Relaxed crystal structures

TiV2Ge (P42/mmc), relaxed in r2SCAN:
{"group": "P4_2/mmc", "cell": {"a": 4.902, "c": 4.865}, "sites": [["Ti", "2e", 0, 0, 0.25], ["V", "4k", 0.2489, 0.5, 0.5], ["Ge", "2c", 0, 0.5, 0]]}

Ti2V10Ga3Sb (Pmmm), relaxed in r2SCAN:
{"group": "Pmmm", "cell": {"a": 4.926, "b": 4.88, "c": 9.837}, "sites": [["Sb", "1a", 0, 0, 0], ["Ga", "1c", 0, 0, 0.5], ["Ga", "2t", 0.5, 0.5, 0.2548], ["Ti", "2o", 0.5, 0.2571, 0], ["V", "2p", 0.5, 0.2472, 0.5], ["V", "4w", 0.2522, 0, 0.2595], ["V", "2r", 0, 0.5, 0.1325], ["V", "2r", 0, 0.5, 0.3787]]}

TiV4CrGa2 (R3m), relaxed in r2SCAN:
{"group": "R3m", "cell": {"a": 4.347, "c": 21.174}, "sites": [["Ga", "3a", 0, 0, 0], ["Cr", "3a", 0, 0, 0.1248], ["Ti", "3a", 0, 0, 0.252], ["V", "3a", 0, 0, 0.3787], ["Ga", "3a", 0, 0, 0.5035], ["V", "3a", 0, 0, 0.6298], ["V", "3a", 0, 0, 0.7512], ["V", "3a", 0, 0, 0.8735]]}

Ti2V11Al3 (Pm-3m), relaxed in r2SCAN:
{"group": "Pm-3m", "cell": {"a": 6.178}, "sites": [["Ti", "1a", 0, 0, 0], ["Ti", "1b", 0.5, 0.5, 0.5], ["Al", "3c", 0, 0.5, 0.5], ["V", "3d", 0.5, 0, 0], ["V", "8g", 0.2432, 0.2432, 0.2432]]}

TiV (Pm-3m), relaxed in PBEsol:
{"group": "Pm-3m", "cell": {"a": 3.106}, "sites": [["V", "1a", 0, 0, 0], ["Ti", "1b", 0.5, 0.5, 0.5]]}

Ti2V5Al (P4/mmm), relaxed in r2SCAN:
{"group": "P4/mmm", "cell": {"a": 4.406, "c": 6.289}, "sites": [["Al", "1a", 0, 0, 0], ["V", "1c", 0.5, 0.5, 0], ["Ti", "1b", 0, 0, 0.5], ["Ti", "1d", 0.5, 0.5, 0.5], ["V", "4i", 0, 0.5, 0.2451]]}

Ti4V7Al (P-3m1), relaxed in r2SCAN:
{"group": "P-3m1", "cell": {"a": 4.445, "c": 10.916}, "sites": [["Al", "1a", 0, 0, 0], ["V", "1b", 0, 0, 0.5], ["V", "2d", "1/3", "2/3", 0.0894], ["V", "2c", 0, 0, 0.2576], ["V", "2d", "1/3", "2/3", 0.5792], ["Ti", "2d", "1/3", "2/3", 0.3328], ["Ti", "2d", "1/3", "2/3", 0.8404]]}

Ti6V9Al (Pm-3m), relaxed in r2SCAN:
{"group": "Pm-3m", "cell": {"a": 6.316}, "sites": [["V", "1a", 0, 0, 0], ["Al", "1b", 0.5, 0.5, 0.5], ["Ti", "3c", 0, 0.5, 0.5], ["Ti", "3d", 0.5, 0, 0], ["V", "8g", 0.2427, 0.2427, 0.2427]]}

Ti2V5Al (P4/mmm), relaxed in PBEsol:
{"group": "P4/mmm", "cell": {"a": 4.261, "c": 6.252}, "sites": [["Al", "1a", 0, 0, 0], ["V", "1c", 0.5, 0.5, 0], ["Ti", "1b", 0, 0, 0.5], ["Ti", "1d", 0.5, 0.5, 0.5], ["V", "4i", 0, 0.5, 0.2449]]}
